Relaxed structures: V on Ga2AsSb(110)

The contact is strained to fit the semiconductor's face, in one or more orientations, and the learned potential PET-MAD chose the terminations. DFT then relaxed each cell, with the semiconductor's middle held.

A periodic cell with two interfaces (As14Ga27Sb12V55), relaxed in r2SCAN:
108
Lattice="4.1757 5.9053 0 -4.1757 5.9053 0 -2.0958 1.6748 41.8963" pbc="T T T"
Ga 0 5.803 1.044
Sb -2.088 7.381 1.044
Sb 2.088 7.381 1.044
Ga 0 11.708 1.044
Ga -2.088 3.055 3.132
As 0 4.429 3.132
Ga -2.088 8.96 3.132
As 0 10.334 3.132
Ga -4.176 5.803 5.22
Ga 0 5.803 5.22
Sb -2.088 7.381 5.22
Sb 2.088 7.381 5.22
Ga -2.087 3.148 7.203
As 0.04 4.394 7.268
As -0.04 10.296 7.267
Ga -2.089 8.842 7.412
Ga -4.148 5.766 9.335
Ga -0.028 5.771 9.338
Sb 2.091 7.572 9.382
Sb -2.091 7.503 9.721
Ga 0.019 2.11 11.64
V 2.082 6.297 11.594
Ga -0.026 8.008 11.64
As 0.009 4.755 11.675
As -0.027 10.657 11.671
V 2.082 4.782 13.484
V -2.1 4.919 13.486
V -4.27 6.329 13.637
V 0.074 6.328 13.645
V 2.076 7.797 13.61
Ga -2.099 7.788 13.69
V -0.076 3.406 13.827
V 0.059 9.308 13.819
V -2.098 3.327 15.749
V 2.08 6.317 15.734
V 0.005 1.859 15.784
V -0.009 4.831 15.769
V -2.092 6.231 15.782
V -0.021 7.771 15.772
V -2.096 9.337 15.82
V 0 10.738 15.759
V 0.005 3.323 17.884
V -2.098 4.778 17.934
V -4.171 6.29 17.878
V -0.017 6.272 17.874
V -2.096 7.739 17.918
V 2.079 7.755 17.912
V -0.018 9.216 17.876
V -2.089 10.736 17.914
V -2.106 3.31 20.014
V -0.007 4.784 20.038
V -2.093 6.267 20.041
V 2.084 6.267 20.007
V -0.013 7.747 20.039
V -4.177 7.75 20.046
V -2.082 9.217 20.05
V -0.007 10.694 20.038
V 0.001 3.322 22.13
V -2.108 4.794 22.17
V -0.008 6.239 22.168
V -4.179 6.302 22.175
V -2.078 7.743 22.187
V 2.065 7.742 22.166
V -0.005 9.229 22.204
V -2.075 10.716 22.168
V -2.085 3.339 24.262
V -0.004 4.837 24.256
V -4.179 7.711 24.252
V -0.005 7.737 24.28
V -2.097 9.244 24.27
V -0.004 10.782 24.284
V -2.088 6.287 24.378
V 2.081 6.284 24.365
V -0.005 3.283 26.182
V -1.972 4.79 26.403
V -2.177 7.858 26.429
V 2.163 7.851 26.413
Ga -0.007 9.29 26.445
V -2.209 10.698 26.405
V -0.005 6.448 26.522
V -4.178 6.244 26.568
Ga 0.001 4.525 28.39
As -2.081 6.309 28.353
As 2.077 6.311 28.35
Sb -0.001 9.27 30.052
Ga -1.95 7.599 30.578
Ga 1.945 7.594 30.586
Sb -4.177 9.027 30.554
Ga -0.002 10.559 32.354
As -2.105 6.101 32.548
Ga -0.005 4.783 32.565
As -2.077 12 32.552
Ga -2.083 7.488 34.603
Ga 2.072 7.488 34.603
Sb -4.181 9.057 34.608
Sb -0.005 9.086 34.553
Ga -0.008 4.73 36.677
As -2.096 6.104 36.677
Ga -0.008 10.635 36.677
As -2.096 12.009 36.677
Ga -2.096 7.477 38.765
Ga 2.08 7.477 38.765
Sb -4.184 9.056 38.765
Sb -0.008 9.056 38.765
Ga -4.184 4.73 40.852
Ga -0.008 4.73 40.852
As -2.096 6.104 40.852
As -2.096 12.009 40.852

A periodic cell with two interfaces (As20Ga38Sb18V81), relaxed in r2SCAN:
157
Lattice="4.1757 5.9053 0 -8.3514 5.9053 0 1.3993 0.283 40.2719" pbc="T T T"
Ga -4.176 5.803 1.044
Ga 0 5.803 1.044
Sb -6.264 7.381 1.044
Sb -2.088 7.381 1.044
Sb 2.088 7.381 1.044
Ga -4.176 11.708 1.044
Ga -2.088 3.055 3.132
Ga 2.088 3.055 3.132
As -4.176 4.429 3.132
As 0 4.429 3.132
Ga -2.088 8.96 3.132
As -4.176 10.334 3.132
Ga -4.176 5.803 5.22
Ga 0 5.803 5.22
Ga 4.176 5.803 5.22
Sb -6.264 7.381 5.22
Sb -2.088 7.381 5.22
Sb 2.088 7.381 5.22
Ga -2.099 3.134 7.172
As 0.01 4.434 7.23
As -4.181 4.404 7.342
As -4.18 10.349 7.289
Ga 2.098 3.012 7.423
Ga -2.138 8.835 7.444
Sb -5.376 7.022 9.336
Sb -0.338 6.057 9.505
Ga -3.517 11.162 9.527
Sb -2.031 1.987 9.558
Ga -3.189 4.901 9.652
Ga -2.56 7.953 9.686
Ga 0.737 2.616 9.756
V 0.176 4.298 11.735
V -1.888 5.814 11.701
V -6.811 6.277 11.676
V -4.009 7.245 11.724
V -0.534 1.788 11.782
V -2.62 3.407 11.83
V 0.945 6.77 11.806
V -1.076 8.184 11.822
V -6.046 8.643 11.784
V -3.209 9.605 11.766
As 2.983 5.183 12.008
As -4.788 4.755 12.056
V 0.878 2.286 13.874
V -1.202 3.801 13.864
V -0.526 6.275 13.915
V -5.405 6.725 13.877
V 2.25 7.238 13.904
V -2.628 7.725 13.907
V 0.182 8.733 13.945
V -4.703 9.187 13.888
V 1.493 4.741 14.022
V -3.253 5.316 13.998
V 4.387 5.782 14.023
V -2.009 10.146 14.043
V -0.543 1.82 16.024
V 2.238 2.814 16.038
V -2.639 3.318 16.025
V 0.88 6.736 16.049
V -4.015 7.226 16.036
V 0.138 4.293 16.052
V -4.708 4.777 16.119
V 2.943 5.271 16.086
V -1.911 5.778 16.073
V -6.785 6.253 16.088
V -1.218 8.22 16.061
V -3.354 9.696 16.084
V 0.858 2.321 18.174
V -1.217 3.789 18.163
V 1.557 4.783 18.188
V -3.321 5.265 18.206
V 4.323 5.775 18.21
V -0.545 6.263 18.189
V -5.414 6.746 18.175
V 2.254 7.258 18.203
V -2.627 7.736 18.191
V 0.161 8.714 18.196
V -4.713 9.204 18.199
V -1.928 10.198 18.206
V -0.545 1.835 20.304
V 2.275 2.83 20.291
V -2.642 3.316 20.341
V 0.148 4.291 20.334
V -4.716 4.782 20.321
V 2.956 5.279 20.33
V -1.942 5.771 20.313
V 0.84 6.743 20.301
V -4.01 7.223 20.339
V -1.23 8.22 20.299
V -3.304 9.689 20.337
V -6.795 6.262 20.355
V 0.905 2.374 22.331
V -1.238 3.801 22.446
V 2.181 7.211 22.397
V -2.657 7.704 22.441
V 1.584 4.824 22.465
V -3.309 5.255 22.468
V 4.348 5.755 22.474
V -0.508 6.262 22.453
V -5.39 6.764 22.461
V 0.142 8.738 22.474
V -4.714 9.219 22.466
V -1.935 10.201 22.459
Ga -0.532 1.846 24.387
V -1.226 8.161 24.386
V -6.72 6.392 24.49
V -3.294 9.527 24.526
V 2.176 2.908 24.577
V -2.627 3.458 24.615
V 0.094 4.395 24.568
V -1.813 5.801 24.594
V -4.127 7.153 24.649
V -4.903 4.756 24.713
V 3.124 5.205 24.718
V 0.992 6.764 24.661
As -3.31 5.315 26.506
Ga 0.166 8.598 26.532
As -2.879 10.963 26.52
Ga -1.059 3.049 26.556
As 1.47 4.888 26.562
Ga -4.617 9.018 26.621
Sb -0.716 1.756 28.777
Ga 1.412 5.999 28.85
Ga -6.951 6.126 28.78
Ga -2.824 6.138 28.816
Sb -0.654 7.628 28.773
Sb -4.88 7.747 28.851
Ga -0.673 9.247 30.848
Ga -0.698 3.33 30.869
As -2.77 4.72 30.869
As 1.395 4.687 30.937
Ga -4.85 9.295 30.938
As -2.754 10.64 30.865
Sb -0.686 7.68 32.949
Sb -0.688 1.758 32.958
Ga -6.942 6.091 32.966
Ga -2.765 6.083 32.968
Ga 1.393 6.094 32.986
Sb -4.847 7.664 32.972
Ga -0.689 3.338 35.052
As -2.776 4.712 35.052
As 1.399 4.712 35.052
Ga -4.864 9.243 35.052
Ga -0.689 9.243 35.052
As -2.776 10.617 35.052
Sb -0.689 1.759 37.14
Ga -2.776 6.086 37.14
Ga 1.399 6.086 37.14
Sb -4.864 7.664 37.14
Sb -0.689 7.664 37.14
Ga -2.776 11.991 37.14
Ga -0.689 3.338 39.228
Ga 3.487 3.338 39.228
As -2.776 4.712 39.228
As 1.399 4.712 39.228
Ga -0.689 9.243 39.228
As -2.776 10.617 39.228

A periodic cell with two interfaces (As15Ga23Sb12V50), relaxed in r2SCAN:
100
Lattice="0 5.9053 0 -8.3514 0 0 2.9302 2.5118 38.6318" pbc="T T T"
Sb -6.264 1.476 1.044
Sb -2.088 1.476 1.044
Ga -4.176 5.803 1.044
Ga 0 5.803 1.044
Ga -6.264 3.055 3.132
Ga -2.088 3.055 3.132
As -4.176 4.429 3.132
As 0 4.429 3.132
Sb -6.264 1.476 5.22
Sb -2.088 1.476 5.22
Ga -4.176 5.803 5.22
Ga 0 5.803 5.22
As 0.004 4.346 7.161
Ga -2.122 3.07 7.302
Ga -6.226 3.02 7.353
As -4.183 4.454 7.362
Ga -0.045 5.924 8.992
Sb -2.109 1.538 9.449
Ga -4.228 5.89 9.433
Sb -6.338 1.525 9.543
As 0.183 4.239 10.817
Ga -1.414 2.569 11.878
V -6.788 2.622 12.044
V -1.526 5.671 12.045
As -4.156 5.609 12.092
As -4.26 2.714 12.225
V -6.792 5.786 12.165
V -0.004 1.193 13.537
V -0.042 4.214 13.472
V -2.785 4.17 13.623
V -5.531 1.196 13.693
V -2.819 1.203 13.662
V -5.583 4.202 13.674
V -7.044 2.691 15.113
V -1.402 5.626 15.112
V -4.206 2.688 15.192
V -1.4 2.691 15.168
V -7.005 5.634 15.157
V -4.198 5.61 15.285
V -5.613 1.196 16.748
V -2.813 1.192 16.716
V -0.037 1.197 16.688
V -5.625 4.13 16.738
V -2.809 4.152 16.731
V -0.046 4.153 16.694
V -1.44 2.675 18.245
V -4.233 2.662 18.323
V 1.358 2.651 18.292
V -4.203 5.619 18.324
V -1.415 5.629 18.273
V 1.356 5.593 18.296
V -0.008 7.079 19.838
V -5.594 4.114 19.894
V -0.016 4.124 19.851
V -2.822 4.158 19.866
V -5.601 7.052 19.917
V -2.815 7.113 19.856
V -4.245 2.645 21.442
V 1.378 2.607 21.434
V -1.426 2.654 21.359
V -1.394 5.664 21.384
V -4.206 5.624 21.484
V 1.391 5.556 21.494
V -2.805 4.134 22.851
V -0.089 4.059 22.895
V -5.614 4.103 23.036
V -5.608 7.041 23.023
V -0.067 7.1 23.008
V -2.797 7.153 23.02
V 1.147 2.626 24.431
V -4.147 2.744 24.464
As -1.422 5.617 24.481
V 1.106 5.38 24.567
V -3.928 5.458 24.589
V -1.628 2.967 24.758
As -5.622 6.889 25.634
Sb -3.331 4.057 26.93
Sb 0.786 4.112 27.024
Ga -1.147 2.246 27.139
Ga -5.462 2.617 27.489
Ga -3.295 5.561 29.157
Ga 0.828 5.585 29.221
As -5.406 6.915 29.335
As -1.239 6.959 29.272
Sb -3.328 4.001 31.285
Sb 0.848 3.983 31.301
Ga -5.406 2.415 31.368
Ga -1.249 2.426 31.353
Ga -3.333 5.567 33.412
Ga 0.842 5.567 33.412
As -5.421 6.941 33.412
As -1.246 6.941 33.412
Ga -5.421 2.409 35.5
Ga -1.246 2.409 35.5
Sb -3.333 3.988 35.5
Sb 0.842 3.988 35.5
Ga -3.333 5.567 37.588
Ga 0.842 5.567 37.588
As -5.421 6.941 37.588
As -1.246 6.941 37.588
